Relaxed structures from a DFT study of Ge on Ga's site at the extrinsic stacking fault on (111) in GaAs (F-43m)

They can include metastable forms, forms that only their symmetry keeps from distorting, and reference structures, such as a clean host or a free molecule. Many lattices were held, and may come from another functional. Learned potentials proposed many of the starting structures, and made any amorphous part.

A periodic cell with the fault and a point defect at one site (84 As, 83 Ga and 1 Ge atoms, charge +1), relaxed in r2SCAN:
168
Lattice="12.0318 -6.9465 0 0 13.8931 0 0 0 22.9622" pbc="T T T"
As 6.018 -3.473 2.434
As 10.029 -3.475 2.434
As 0.001 -0.001 2.432
As 4.012 -0.004 2.429
As 8.024 -0.001 2.432
As 2.004 3.474 2.429
As 6.021 3.474 2.428
As 10.028 3.472 2.434
As 0.003 6.946 2.434
As 4.013 6.947 2.432
As 8.023 6.946 2.434
As 2.007 10.419 2.434
Ga 8.023 -4.632 3.249
Ga 2.006 -1.157 3.246
Ga 6.019 -1.157 3.245
Ga 10.029 -1.159 3.246
Ga 0.002 2.313 3.246
Ga 4.013 2.315 3.222
Ga 8.023 2.313 3.245
Ga 2.009 5.788 3.246
Ga 6.016 5.789 3.245
Ga 10.028 5.788 3.246
Ga 0.002 9.261 3.249
Ga 4.013 9.262 3.246
As 8.022 -4.632 5.708
As 6.017 -1.16 5.709
As 10.026 -1.158 5.706
As 0 2.316 5.709
As 4.011 2.315 5.686
As 8.023 2.315 5.709
As 2.005 5.789 5.709
As 6.018 5.789 5.709
As 10.028 5.788 5.705
As 0.001 9.261 5.708
As 4.012 9.26 5.705
As 2.006 12.733 5.709
Ga 8.024 -2.316 6.528
Ga 12.031 -2.314 6.525
Ga 2.015 1.162 6.502
Ga 6.008 1.162 6.502
Ga 10.029 1.156 6.528
Ga 4.012 4.621 6.502
Ga 8.024 4.632 6.525
Ga 2.007 8.105 6.528
Ga 6.016 8.106 6.529
Ga 10.027 8.102 6.528
Ga -0.001 11.577 6.528
Ga 4.012 11.574 6.525
As 10.035 -5.787 9.001
As 8.014 -2.309 9.001
As 12.018 -2.308 8.998
As 2.003 1.156 9.004
As 6.015 1.157 9.004
As 10.016 1.16 9.001
As 4.01 4.631 9.004
As 8.034 4.638 8.997
As 2.008 8.095 9.001
As 6.013 8.094 9.001
As 0.006 11.583 9.001
As 4.01 11.562 8.997
Ga 12.015 -4.604 9.845
Ga 5.998 -1.186 9.845
Ga 10.015 -1.152 9.835
Ge 4.009 2.313 9.83
Ga 8.035 2.342 9.845
Ga 12.03 2.314 9.83
Ga 1.973 5.787 9.845
Ga 6.046 5.786 9.845
Ga 10.036 5.794 9.834
Ga 4.01 9.249 9.835
Ga 8.02 9.261 9.83
Ga 2.02 12.707 9.845
As 8.021 -4.631 12.28
As 12.021 -4.634 12.287
As 6.022 -1.165 12.287
As 10.024 -1.157 12.282
As 4.009 2.315 12.285
As 8.03 2.312 12.286
As 2.001 5.798 12.287
As 6.017 5.799 12.287
As 10.026 5.789 12.282
As -0.001 9.262 12.28
As 4.01 9.261 12.282
As 1.997 12.727 12.286
Ga 10.017 -3.469 13.114
Ga 4.009 -0.035 13.102
Ga 8.024 -0.003 13.116
Ga 12.022 0.005 13.114
Ga 1.974 3.49 13.102
Ga 6.045 3.49 13.101
Ga 10.034 3.477 13.114
Ga 12.026 6.943 13.114
Ga 4.009 6.951 13.115
Ga 8.028 6.951 13.114
Ga 2.004 10.409 13.114
Ga 6.015 10.409 13.114
As 10.026 -3.473 15.577
As 4.011 0.004 15.567
As 8.022 -0.001 15.578
As 2.009 3.47 15.567
As 6.012 3.47 15.567
As 10.027 3.473 15.577
As -0.001 6.947 15.577
As 4.011 6.947 15.577
As 8.022 6.946 15.577
As 2.005 10.418 15.577
As 6.016 10.418 15.577
As -0.001 13.892 15.576
Ga 8.022 -4.632 16.4
Ga 2.005 -1.158 16.393
Ga 6.016 -1.159 16.394
Ga 10.027 -1.158 16.399
Ga 0 2.315 16.394
Ga 4.011 2.315 16.397
Ga 8.022 2.315 16.394
Ga 2.005 5.789 16.394
Ga 6.016 5.789 16.394
Ga 10.026 5.788 16.399
Ga 0 9.262 16.4
Ga 4.011 9.262 16.399
As 2.008 -1.158 18.847
As 6.015 -1.159 18.847
As 0.002 2.316 18.847
As 4.012 2.315 18.848
As 8.021 2.316 18.847
As 2.006 5.786 18.847
As 6.018 5.787 18.847
As 8.022 -4.632 18.851
As 10.027 -1.158 18.85
As 10.029 5.789 18.85
As 0.001 9.261 18.851
As 4.012 9.26 18.85
Ga 10.029 -5.789 19.665
Ga 4.012 -2.317 19.665
Ga 8.022 -2.316 19.666
Ga 2.006 1.157 19.664
Ga 6.018 1.157 19.664
Ga 10.027 1.158 19.665
Ga 0.001 4.631 19.665
Ga 4.012 4.631 19.664
Ga 8.023 4.631 19.665
Ga 2.006 8.102 19.665
Ga 6.018 8.103 19.666
Ga 0.003 11.578 19.665
As 10.029 -5.789 22.122
As 4.013 -2.318 22.121
As 8.023 -2.316 22.122
As 2.007 1.157 22.119
As 6.018 1.157 22.119
As 10.028 1.157 22.122
As 0.001 4.631 22.121
As 4.012 4.63 22.119
As 8.024 4.631 22.12
As 2.007 8.103 22.122
As 6.018 8.103 22.122
As 0.003 11.577 22.122
Ga 6.019 -3.474 22.937
Ga 10.029 -3.474 22.938
Ga 0.003 -0.001 22.935
Ga 4.013 -0.002 22.932
Ga 8.023 -0.001 22.936
Ga 2.007 3.473 22.933
Ga 6.019 3.473 22.932
Ga 10.029 3.472 22.937
Ga 0.003 6.946 22.937
Ga 4.013 6.946 22.936
Ga 8.023 6.946 22.937
Ga 2.007 10.419 22.938

A periodic cell with the fault and a point defect at one site (84 As, 83 Ga and 1 Ge atoms, charge +1), relaxed in r2SCAN:
168
Lattice="12.0318 -6.9465 0 0 13.8931 0 0 0 22.9622" pbc="T T T"
As 6.014 -3.473 2.433
As 10.027 -3.474 2.433
As 0.001 -0.001 2.432
As 4.012 0 2.433
As 8.022 -0.001 2.44
As 2.007 3.472 2.433
As 6.02 3.474 2.433
As 10.028 3.472 2.433
As 0.001 6.943 2.433
As 4.012 6.946 2.44
As 8.022 6.946 2.433
As 2.006 10.418 2.433
Ga 8.021 -4.631 3.246
Ga 2.007 -1.159 3.245
Ga 0.001 2.315 3.245
Ga 4.014 2.316 3.246
Ga 10.028 5.788 3.245
Ga 0.001 9.259 3.246
Ga 6.016 -1.159 3.251
Ga 10.029 -1.16 3.251
Ga 8.023 2.316 3.251
Ga 2.006 5.787 3.251
Ga 6.019 5.788 3.251
Ga 4.011 9.263 3.251
As 8.02 -4.631 5.704
As 2.007 -1.159 5.703
As 6.015 -1.159 5.71
As 10.029 -1.161 5.71
As 0.001 2.314 5.703
As 4.015 2.316 5.704
As 8.024 2.316 5.71
As 2.006 5.785 5.71
As 6.02 5.788 5.71
As 10.028 5.788 5.703
As 0.001 9.258 5.704
As 4.01 9.263 5.71
Ga 10.027 -5.789 6.515
Ga 4.008 -2.314 6.531
Ga 8.021 -2.316 6.527
Ga 2.008 1.157 6.515
Ga 6.019 1.158 6.527
Ga 10.028 1.155 6.526
Ga 0.002 4.626 6.531
Ga 4.014 4.631 6.527
Ga 8.026 4.632 6.531
Ga 2.006 8.102 6.526
Ga 6.016 8.105 6.527
Ga 0.002 11.575 6.515
As 10.017 -5.785 8.992
As 4.007 -2.315 9.011
As 8.017 -2.315 9.001
As 2.015 1.162 8.992
As 6.02 1.159 9.001
As 10.027 1.152 9
As 0 4.625 9.011
As 4.015 4.632 9.001
As 8.025 4.632 9.011
As 2.005 8.098 9
As 6.012 8.106 9.001
As 0 11.566 8.992
Ga 6.014 -1.154 9.821
Ga 10.023 -1.163 9.821
Ga 0 2.297 9.79
Ga 4.02 2.319 9.815
Ga 8.026 2.313 9.821
Ga 2.009 5.783 9.821
Ga 6.017 5.792 9.821
Ga 10.041 5.796 9.79
Ga 0 9.25 9.815
Ga 4.005 9.26 9.821
Ga 8.012 9.266 9.816
Ga 1.99 12.742 9.79
As 8.008 -4.625 12.271
As 2.009 -1.161 12.274
As 6.007 -1.156 12.276
As 10.028 -1.167 12.276
As -0.001 2.319 12.274
As 4.022 2.322 12.271
As 8.027 2.32 12.276
As 2.003 5.779 12.276
As 6.024 5.79 12.276
As 10.022 5.786 12.274
As -0.001 9.247 12.271
As 4.004 9.267 12.276
Ga 9.995 -3.475 13.122
Ga 4.024 0.026 13.123
Ga 8.02 -0.002 13.109
Ga 10.041 3.446 13.122
Ga 2.035 3.472 13.123
Ga 6.025 3.477 13.112
Ga -0.001 6.934 13.111
Ga 4.01 6.945 13.109
Ga 8.005 6.972 13.123
Ga 1.988 10.392 13.123
Ga 6.005 10.424 13.112
Ge -0.001 13.892 13.099
As 6.014 -3.473 15.577
As 10.015 -3.469 15.581
As 4.019 0.005 15.581
As 8.02 -0.001 15.574
As 2.014 3.478 15.581
As 6.015 3.473 15.576
As 10.025 3.461 15.581
As -0.001 6.945 15.576
As 4.009 6.946 15.574
As 12.031 6.946 15.574
As 8.01 6.952 15.581
As 2.004 10.408 15.581
Ga 8.014 -4.628 16.411
Ga 2.032 -1.174 16.389
Ga 6.023 -1.162 16.403
Ga 10.025 -1.15 16.403
Ga -0.001 2.347 16.389
Ga 4.016 2.318 16.411
Ga 8.013 2.31 16.403
Ga 2.006 5.797 16.403
Ga 6.007 5.785 16.403
Ga 9.998 5.772 16.389
Ga -0.001 9.255 16.411
Ga 4.017 9.257 16.403
As 1.998 -1.155 18.841
As -0.001 2.308 18.841
As 10.031 5.791 18.841
As 8.017 -4.63 18.858
As 6.015 -1.157 18.853
As 10.024 -1.159 18.852
As 4.013 2.317 18.858
As 8.021 2.314 18.852
As 2.006 5.788 18.852
As 6.015 5.79 18.852
As -0.001 9.257 18.858
As 4.008 9.261 18.853
Ga 10.023 -5.788 19.667
Ga 4.009 -2.315 19.664
Ga 8.019 -2.314 19.675
Ga 2.007 1.159 19.668
Ga 6.018 1.157 19.675
Ga 10.024 1.155 19.674
Ga 0 4.629 19.664
Ga 4.011 4.633 19.675
Ga 8.021 4.631 19.664
Ga 2.006 8.102 19.674
Ga 6.013 8.104 19.675
Ga -0.001 11.574 19.667
As 10.027 -5.79 22.121
As 4.008 -2.314 22.119
As 8.021 -2.315 22.127
As 2.005 1.157 22.121
As 6.017 1.157 22.127
As 10.026 1.156 22.127
As 0 4.627 22.119
As 4.012 4.632 22.127
As 8.024 4.632 22.119
As 2.006 8.103 22.127
As 6.015 8.104 22.127
As 0 11.578 22.121
Ga 6.014 -3.472 22.939
Ga 10.027 -3.474 22.939
Ga 0.001 0 22.938
Ga 4.011 0 22.939
Ga 8.022 0 22.947
Ga 2.006 3.473 22.939
Ga 6.019 3.474 22.939
Ga 10.027 3.473 22.939
Ga 0.001 6.943 22.939
Ga 4.011 6.946 22.946
Ga 8.022 6.947 22.939
Ga 2.005 10.419 22.939

A periodic cell with the fault and a point defect at one site (84 As, 83 Ga and 1 Ge atoms, charge +1), relaxed in r2SCAN:
168
Lattice="12.0318 -6.9465 0 0 13.8931 0 0 0 22.9622" pbc="T T T"
As 6.02 -3.476 2.431
As 10.031 -3.475 2.442
As 4.019 -0.005 2.424
As 8.026 -0.002 2.432
As 2.005 3.483 2.423
As 6.013 3.471 2.442
As 10.023 3.47 2.432
As 8.017 6.944 2.431
As 12.023 6.941 2.423
As 0 6.951 2.431
As 4.011 6.951 2.432
As 2.006 10.424 2.442
Ga 6.025 -1.163 3.244
Ga 2.006 -1.141 3.22
Ga 0.015 2.307 3.22
Ga 3.997 2.308 3.22
Ga 2.006 5.8 3.244
Ga 10.018 5.783 3.243
Ga 8.023 9.257 3.25
Ga 10.032 -1.156 3.25
Ga 8.02 2.311 3.25
Ga 12.029 2.319 3.25
Ga 6.011 5.79 3.25
Ga 4.015 9.266 3.25
As 8.03 -4.635 5.708
As 12.029 -4.63 5.707
As 6.029 -1.166 5.702
As 10.033 -1.165 5.708
As 4.015 2.317 5.707
As 8.013 2.312 5.708
As 2.006 5.802 5.702
As 6.01 5.782 5.708
As 10.014 5.78 5.702
As 0.002 9.27 5.708
As 4.009 9.27 5.708
As 2.006 12.73 5.707
Ga 8.031 -2.322 6.544
Ge 2.006 1.157 6.532
Ga 10.027 1.157 6.541
Ga 8.012 4.624 6.544
Ga 2.006 8.115 6.544
Ga 6.017 8.104 6.541
Ga 4.042 -2.315 6.555
Ga 6.032 1.13 6.556
Ga 12.002 4.631 6.555
Ga 0.017 4.656 6.555
Ga 3.996 4.657 6.555
Ga 10.013 8.076 6.554
As 8.022 -2.318 9.009
As 6.025 1.15 9.014
As 2.005 1.156 9.007
As 10.027 1.156 9.007
As 0 4.641 9.013
As 4.01 4.64 9.013
As 8.021 4.629 9.009
As 12.022 4.624 9.013
As 2.006 8.103 9.009
As 6.016 8.102 9.007
As 10.017 8.097 9.013
As 4.021 11.57 9.014
Ga 12.003 -4.616 9.822
Ga 6.022 -1.163 9.843
Ga 10.019 -1.154 9.835
Ga 4.038 2.329 9.822
Ga 8.029 2.317 9.836
Ga 2.005 5.794 9.842
Ga 6.022 5.791 9.836
Ga 10.021 5.784 9.842
Ga -0.001 9.252 9.835
Ga 4.012 9.251 9.836
Ga 8.013 9.263 9.835
Ga 2.005 12.701 9.822
As 2.006 -1.152 12.272
As 6.019 -1.161 12.287
As 10.028 -1.158 12.283
As 0.007 2.311 12.272
As 4.005 2.31 12.272
As 8.022 2.313 12.283
As 2.006 5.791 12.287
As 6.015 5.788 12.283
As 10.024 5.786 12.286
As 0 9.262 12.282
As 4.013 9.261 12.283
As 8.022 9.259 12.283
Ga 10.028 -3.475 13.1
Ga 4.014 -0.003 13.105
Ga 8.023 -0.002 13.11
Ga 2.006 3.475 13.104
Ga 6.015 3.471 13.099
Ga 10.026 3.47 13.11
Ga 0 6.947 13.109
Ga 4.012 6.947 13.11
Ga 8.019 6.945 13.109
Ga 12.029 6.943 13.103
Ga 2.006 10.419 13.1
Ga 6.017 10.417 13.11
As 6.017 -3.474 15.575
As 10.03 -3.475 15.567
As 0.001 0 15.57
As 4.011 0 15.571
As 8.023 -0.001 15.575
As 2.006 3.473 15.571
As 6.015 3.472 15.567
As 10.027 3.473 15.575
As 0.001 6.947 15.574
As 4.011 6.947 15.575
As 8.022 6.946 15.575
As 2.006 10.422 15.568
Ga 8.024 -4.631 16.391
Ga 2.006 -1.157 16.39
Ga 6.017 -1.158 16.393
Ga 10.029 -1.159 16.391
Ga 0.002 2.315 16.39
Ga 4.012 2.316 16.391
Ga 8.021 2.316 16.391
Ga 2.006 5.789 16.392
Ga 6.017 5.787 16.391
Ga 10.028 5.789 16.392
Ga 0.002 9.263 16.391
Ga 4.011 9.263 16.391
As 8.022 -4.63 18.846
As 2.006 -1.158 18.845
As 6.017 -1.157 18.849
As 10.027 -1.158 18.846
As 0 2.316 18.845
As 4.012 2.317 18.846
As 8.021 2.317 18.846
As 2.006 5.79 18.848
As 6.017 5.789 18.846
As 10.027 5.789 18.848
As 0.001 9.263 18.846
As 4.01 9.263 18.846
Ga 10.027 -5.788 19.66
Ga 4.012 -2.315 19.661
Ga 8.023 -2.316 19.663
Ga 2.006 1.159 19.657
Ga 6.017 1.159 19.661
Ga 10.027 1.158 19.659
Ga 0 4.632 19.66
Ga 4.012 4.632 19.661
Ga 8.02 4.631 19.663
Ga 2.006 8.107 19.663
Ga 6.017 8.105 19.659
Ga 0.001 11.578 19.66
As 10.025 -5.788 22.119
As 4.013 -2.316 22.119
As 8.025 -2.317 22.123
As 2.006 1.159 22.116
As 6.019 1.158 22.12
As 10.027 1.158 22.118
As -0.001 4.634 22.119
As 4.012 4.634 22.119
As 8.018 4.63 22.123
As 2.006 8.109 22.123
As 6.016 8.105 22.118
As -0.001 11.576 22.119
Ga 6.019 -3.474 22.933
Ga 10.032 -3.475 22.938
Ga -0.001 0 22.922
Ga 4.013 0 22.923
Ga 8.025 0 22.934
Ga 2.006 3.476 22.923
Ga 6.012 3.472 22.938
Ga 10.025 3.473 22.934
Ga 8.019 6.946 22.933
Ga 0.001 6.95 22.933
Ga 4.011 6.95 22.934
Ga 2.006 10.426 22.938

A periodic cell with the fault and a point defect at one site (84 As, 83 Ga and 1 Ge atoms, charge +1), relaxed in r2SCAN:
168
Lattice="12.0318 -6.9465 0 0 13.8931 0 0 0 22.9622" pbc="T T T"
As 6.018 -3.475 2.439
As 10.028 -3.473 2.438
As 0.005 0.001 2.432
As 4.013 0 2.434
As 8.021 0.001 2.432
As 2.008 3.473 2.435
As 6.018 3.472 2.435
As 10.029 3.473 2.439
As 0.001 6.947 2.44
As 4.012 6.944 2.432
As 8.024 6.947 2.439
As 2.007 10.418 2.439
Ga 8.024 -4.631 3.257
Ga 2.008 -1.158 3.252
Ga 6.018 -1.158 3.252
Ga 10.027 -1.157 3.253
Ga 0.002 2.315 3.252
Ga 4.013 2.315 3.251
Ga 8.023 2.315 3.252
Ga 2.007 5.788 3.252
Ga 6.018 5.788 3.252
Ga 10.031 5.79 3.253
Ga 0.002 9.262 3.257
Ga 4.013 9.259 3.253
As 8.024 -4.631 5.712
As 2.007 -1.159 5.707
As 6.018 -1.158 5.707
As 10.027 -1.157 5.709
As 0.002 2.316 5.707
As 4.013 2.315 5.706
As 8.024 2.315 5.707
As 2.008 5.789 5.707
As 6.019 5.789 5.707
As 10.03 5.789 5.709
As 0.002 9.262 5.712
As 4.013 9.26 5.709
Ga 10.03 -5.788 6.531
Ga 4.013 -2.316 6.527
Ga 8.022 -2.315 6.531
Ga 2.007 1.157 6.524
Ga 6.019 1.158 6.524
Ga 10.029 1.158 6.531
Ga 0.003 4.632 6.527
Ga 4.014 4.632 6.525
Ga 8.024 4.631 6.527
Ga 2.008 8.104 6.531
Ga 6.019 8.104 6.531
Ga 0.003 11.578 6.531
As 10.029 -5.788 9.003
As 4.012 -2.317 9
As 8.022 -2.316 9.004
As 2.004 1.156 8.997
As 6.021 1.156 8.997
As 10.027 1.158 9.004
As 0.001 4.631 8.999
As 4.012 4.634 8.997
As 8.024 4.631 8.999
As 2.006 8.103 9.003
As 6.018 8.103 9.004
As 0.003 11.578 9.004
Ga 8.023 -4.632 9.819
Ga 2.009 -1.158 9.816
Ga 6.015 -1.159 9.815
Ga 10.028 -1.158 9.816
Ga 0.002 2.317 9.815
Ga 4.012 2.315 9.791
Ga 8.021 2.317 9.816
Ga 2.005 5.787 9.816
Ga 6.019 5.786 9.816
Ga 10.028 5.789 9.817
Ga 0.001 9.261 9.819
Ga 4.012 9.261 9.817
As 8.023 -4.631 12.276
As 2.006 -1.159 12.277
As 6.019 -1.159 12.276
As 10.029 -1.159 12.273
As 0.001 2.315 12.276
As 4.012 2.315 12.253
As 8.023 2.314 12.277
As 2.006 5.789 12.276
As 6.017 5.789 12.277
As 10.027 5.788 12.273
As 0.001 9.262 12.277
As 4.012 9.263 12.273
Ga 10.027 -3.472 13.095
Ga 4.012 0.009 13.067
Ga 8.025 -0.002 13.092
Ga 2.015 3.468 13.068
Ga 6.008 3.467 13.069
Ga 10.028 3.474 13.096
Ga 0 6.946 13.095
Ga 4.011 6.948 13.091
Ga 8.024 6.946 13.095
Ga 12.03 6.945 13.091
Ga 2.007 10.417 13.095
Ga 6.016 10.417 13.095
As 6.014 -3.464 15.567
As 10.037 -3.477 15.567
As 4.012 -0.004 15.569
As 8.036 -0.009 15.564
As 2.006 3.472 15.57
As 6.017 3.471 15.57
As 10.017 3.47 15.568
As 0.008 6.939 15.567
As 8.015 6.938 15.568
As 12.02 6.938 15.563
As 4.011 6.96 15.564
As 2.009 10.428 15.567
Ga 12.018 -4.659 16.412
Ga 8.022 -4.632 16.396
Ga 6.048 -1.158 16.412
Ga 10.039 -1.165 16.402
Ge 4.012 2.312 16.394
Ga 8.037 2.287 16.412
Ga 2.023 5.813 16.412
Ga 6 5.813 16.412
Ga 10.017 5.782 16.402
Ga 0.001 9.262 16.396
Ga 4.012 9.274 16.402
Ga 1.975 12.735 16.412
As 8.022 -4.632 18.848
As 0.001 9.26 18.849
As 12.023 -4.629 18.856
As 6.018 -1.169 18.856
As 10.028 -1.159 18.852
As 4.011 2.315 18.853
As 8.031 2.318 18.857
As 1.998 5.794 18.856
As 6.024 5.795 18.856
As 10.026 5.787 18.852
As 4.011 9.261 18.852
As 2.003 12.723 18.857
Ga 8.03 -2.322 19.677
Ga 12.027 -2.313 19.68
Ga 1.977 1.139 19.666
Ga 6.045 1.14 19.665
Ga 10.036 1.153 19.677
Ga 8.026 4.633 19.68
Ga 12.024 4.625 19.678
Ga 4.012 4.664 19.665
Ga 2.005 8.112 19.678
Ga 6.018 8.113 19.677
Ga 10.019 8.099 19.677
Ga 4.011 11.57 19.68
As 10.027 -5.789 22.127
As 8.022 -2.318 22.127
As 2.014 1.161 22.118
As 6.011 1.161 22.117
As 10.029 1.158 22.128
As 0 4.631 22.13
As 4.012 4.623 22.117
As 8.024 4.631 22.129
As 2.005 8.104 22.128
As 6.018 8.103 22.128
As 0.001 11.576 22.128
As 4.012 11.574 22.129
Ga 6.018 -3.475 22.949
Ga 10.027 -3.474 22.949
Ga 0.003 0 22.939
Ga 4.013 -0.004 22.944
Ga 8.022 0 22.94
Ga 2.005 3.474 22.944
Ga 6.02 3.474 22.944
Ga 10.029 3.473 22.949
Ga 0.001 6.947 22.95
Ga 4.012 6.945 22.94
Ga 8.023 6.947 22.949
Ga 2.006 10.418 22.949

A periodic cell with the fault and a point defect at one site (84 As, 83 Ga and 1 Ge atoms, charge +1), relaxed in r2SCAN:
168
Lattice="12.0318 -6.9465 0 0 13.8931 0 0 0 22.9622" pbc="T T T"
As 6.018 -3.475 2.44
As 10.027 -3.473 2.442
As 0.009 0.003 2.431
As 4.007 0.003 2.432
As 8.024 0 2.44
As 2.007 3.466 2.432
As 6.02 3.473 2.442
As 10.029 3.472 2.441
As 0.001 6.946 2.44
As 4.014 6.946 2.441
As 8.023 6.947 2.441
As 2.008 10.417 2.442
Ga 8.022 -4.632 3.261
Ga 6.018 -1.158 3.253
Ga 10.028 -1.157 3.261
Ga 0 2.317 3.257
Ga 4.016 2.317 3.257
Ga 8.025 2.315 3.261
Ga 2.008 5.788 3.253
Ga 6.019 5.789 3.261
Ga 10.03 5.789 3.253
Ga 0.002 9.26 3.261
Ga 4.014 9.261 3.261
Ga 2.008 12.732 3.257
As 8.022 -4.632 5.713
As 2.008 -1.158 5.709
As 6.016 -1.157 5.707
As 10.028 -1.158 5.713
As 0.003 2.315 5.709
As 4.012 2.315 5.709
As 8.024 2.315 5.713
As 2.007 5.786 5.707
As 6.018 5.789 5.713
As 10.031 5.79 5.707
As 0.002 9.261 5.713
As 4.013 9.261 5.713
Ga 10.029 -5.789 6.532
Ga 4.013 -2.316 6.533
Ga 8.022 -2.315 6.532
Ga 2.007 1.157 6.532
Ga 6.018 1.158 6.533
Ga 10.029 1.157 6.537
Ga 0.002 4.631 6.532
Ga 4.013 4.63 6.533
Ga 8.025 4.631 6.532
Ga 2.007 8.102 6.532
Ga 6.018 8.104 6.537
Ga 0.003 11.577 6.533
As 10.027 -5.79 9.001
As 4.012 -2.316 9.002
As 8.022 -2.316 9.002
As 2.006 1.157 9.002
As 6.017 1.157 9.002
As 10.027 1.157 9.007
As 0.001 4.631 9.001
As 4.011 4.631 9.002
As 8.023 4.631 9.002
As 2.006 8.103 9.002
As 6.017 8.104 9.007
As 0.001 11.577 9.002
Ga 8.022 -4.631 9.821
Ga 2.006 -1.159 9.816
Ga 6.016 -1.159 9.819
Ga 10.027 -1.16 9.821
Ga 0 2.315 9.816
Ga 4.012 2.315 9.816
Ga 8.021 2.316 9.821
Ga 2.005 5.788 9.819
Ga 6.017 5.786 9.821
Ga 10.027 5.788 9.818
Ga 0.002 9.262 9.821
Ga 4.01 9.262 9.821
As 8.024 -4.632 12.277
As 2.006 -1.159 12.272
As 6.018 -1.16 12.274
As 10.028 -1.161 12.277
As 0 2.315 12.272
As 4.011 2.314 12.272
As 8.02 2.315 12.277
As 2.005 5.79 12.274
As 6.015 5.786 12.277
As 10.025 5.787 12.274
As 0.002 9.263 12.277
As 4.01 9.263 12.277
Ga 10.03 -3.476 13.099
Ga 4.012 -0.002 13.083
Ga 8.022 -0.002 13.094
Ga 2.005 3.473 13.083
Ga 6.012 3.47 13.098
Ga 10.025 3.471 13.094
Ga 0 6.947 13.093
Ga 4.011 6.947 13.094
Ga 8.02 6.945 13.094
Ga 2.005 10.423 13.099
Ga 6.017 10.418 13.093
Ga -0.001 13.891 13.083
As 6.021 -3.477 15.567
As 10.031 -3.477 15.579
As 4.02 -0.006 15.56
As 8.026 -0.004 15.568
As 2.005 3.482 15.56
As 6.012 3.47 15.578
As 10.022 3.47 15.568
As 8.017 6.942 15.567
As 12.023 6.94 15.56
As 0.001 6.95 15.567
As 4.011 6.95 15.567
As 2.006 10.424 15.58
Ga 6.026 -1.164 16.383
Ga 10.033 -1.157 16.388
Ga 2.006 -1.142 16.36
Ga 0.015 2.306 16.36
Ga 3.997 2.306 16.359
Ga 8.02 2.309 16.388
Ga 12.029 2.318 16.388
Ga 2.006 5.798 16.383
Ga 6.011 5.789 16.388
Ga 10.018 5.783 16.383
Ga 4.015 9.265 16.388
Ga 8.023 9.256 16.388
As 8.03 -4.635 18.845
As 12.03 -4.63 18.846
As 6.029 -1.166 18.841
As 10.034 -1.164 18.845
As 4.015 2.317 18.845
As 8.014 2.312 18.845
As 2.006 5.802 18.841
As 6.01 5.782 18.845
As 10.015 5.781 18.841
As 0.002 9.27 18.845
As 4.01 9.269 18.845
As 2.006 12.731 18.846
Ga 4.042 -2.316 19.686
Ga 8.033 -2.323 19.675
Ga 6.032 1.131 19.687
Ge 2.007 1.157 19.668
Ga 10.028 1.157 19.673
Ga 8.011 4.624 19.675
Ga 12.002 4.631 19.687
Ga 0.016 4.657 19.686
Ga 3.997 4.657 19.687
Ga 2.006 8.116 19.675
Ga 6.017 8.104 19.673
Ga 10.013 8.077 19.686
As 8.024 -2.317 22.126
As 12.027 -2.309 22.131
As 2.007 1.157 22.127
As 6.027 1.16 22.132
As 10.028 1.157 22.125
As 4.019 4.637 22.132
As 8.022 4.63 22.127
As 2.007 8.104 22.126
As 6.017 8.103 22.125
As 10.018 8.106 22.131
As -0.001 11.567 22.132
As 4.015 11.568 22.132
Ga 4.041 -0.017 22.942
Ga 2.007 3.506 22.942
Ga 12.005 6.929 22.941
Ga 6.026 -3.479 22.953
Ga 10.024 -3.471 22.955
Ga 8.031 -0.005 22.953
Ga 6.023 3.476 22.955
Ga 10.02 3.467 22.953
Ga 8.014 6.942 22.953
Ga 0.001 6.956 22.953
Ga 4.013 6.955 22.953
Ga 2.008 10.414 22.955
